Relaxed point defects in NbRe (Cmmm)

Each is one defect in a periodic cell, named by the atoms that it adds and removes. Nearby atoms may have rearranged, and its site needn't be the most stable one. Unless it was free, the lattice is the bulk crystal's, which may come from another functional.

Yb in place of one Nb atom (Nb23Re24Yb), relaxed in r2SCAN:
48
Lattice="9.5295 0 0 3.1765 0 -8.9887 0 9.0396 -4.4943" pbc="T T T"
Re 4.761 4.521 -11.235
Re 3.178 6.777 -11.226
Re 6.353 6.776 -11.232
Re 9.529 6.774 -11.236
Re 11.089 9.039 -11.195
Nb 6.359 0.001 -8.986
Nb 4.781 2.291 -8.987
Nb 7.941 2.262 -8.991
Nb 11.102 2.29 -8.988
Nb 3.177 4.523 -8.987
Nb 6.352 4.518 -8.989
Nb 9.53 4.517 -8.99
Nb 4.766 6.771 -8.98
Nb 7.94 6.769 -8.997
Nb 11.118 6.767 -8.988
Re 9.529 6.775 -6.754
Re 4.791 -0.001 -6.702
Re 7.943 0.001 -6.744
Re 3.177 2.265 -6.729
Re 6.354 2.265 -6.739
Re 9.528 2.262 -6.744
Re 1.588 4.52 -6.742
Re 4.765 4.525 -6.735
Re 7.941 4.515 -6.748
Re 3.178 6.777 -6.739
Re 6.352 6.775 -6.744
Nb 3.176 0 -4.488
Nb 6.353 0 -4.494
Nb 9.53 0 -4.501
Nb 1.588 2.273 -4.495
Nb 4.766 2.271 -4.486
Nb 7.94 2.269 -4.503
Nb 3.176 4.523 -4.493
Nb 6.354 4.521 -4.494
Nb 9.529 4.517 -4.496
Nb 1.604 6.75 -4.495
Nb 7.925 6.749 -4.496
Nb 4.765 6.778 -4.492
Nb 6.347 9.039 -4.497
Re 1.617 0.001 -2.288
Re 7.915 0.001 -2.286
Re 6.353 2.264 -2.251
Re 9.528 2.262 -2.257
Re 4.763 -0.001 -2.245
Re 3.177 2.265 -2.247
Re 4.765 4.52 -2.247
Re 7.945 4.519 -2.248
Yb 0 0 0

Yb in place of one Re atom (Nb24Re23Yb), relaxed in r2SCAN:
48
Lattice="9.5295 0 0 3.1765 0 -8.9887 0 9.0396 -4.4943" pbc="T T T"
Re 7.941 4.536 -11.229
Re 11.127 4.532 -11.236
Re 3.135 6.722 -11.232
Re 6.406 6.725 -11.237
Re 9.536 6.782 -11.233
Nb 9.535 0.003 -8.986
Nb 4.77 2.277 -8.99
Nb 7.953 2.273 -8.995
Nb 11.117 2.265 -9.002
Nb 3.178 4.52 -8.989
Nb 6.362 4.526 -8.985
Nb 9.535 4.522 -8.987
Nb 4.77 6.768 -8.983
Nb 7.953 6.78 -8.972
Nb 11.116 6.773 -8.977
Yb 4.77 0.003 -6.74
Re 7.962 0.006 -6.737
Re 11.107 0 -6.743
Re 3.134 2.321 -6.737
Re 6.406 2.323 -6.741
Re 9.534 2.264 -6.741
Re 1.599 4.509 -6.745
Re 4.772 4.525 -6.736
Re 7.942 4.514 -6.737
Re 3.182 6.762 -6.738
Re 6.354 6.777 -6.731
Re 9.537 6.781 -6.749
Nb 6.401 0.003 -4.452
Nb 9.534 0.003 -4.493
Nb 1.587 2.265 -4.488
Nb 4.772 2.282 -4.486
Nb 7.95 2.268 -4.478
Nb 3.182 4.523 -4.492
Nb 6.361 4.535 -4.48
Nb 9.532 4.511 -4.505
Nb 1.591 6.764 -4.5
Nb 4.777 6.781 -4.496
Nb 7.942 6.777 -4.506
Nb 3.138 0.002 -4.437
Re 1.596 0.004 -2.259
Re 9.538 2.268 -2.255
Re 4.768 0.002 -2.232
Re 7.946 0.003 -2.245
Re 3.182 2.283 -2.246
Re 6.355 2.265 -2.237
Re 1.591 4.521 -2.249
Nb 3.225 0.004 -0.054
Nb 9.491 0.003 -0.039
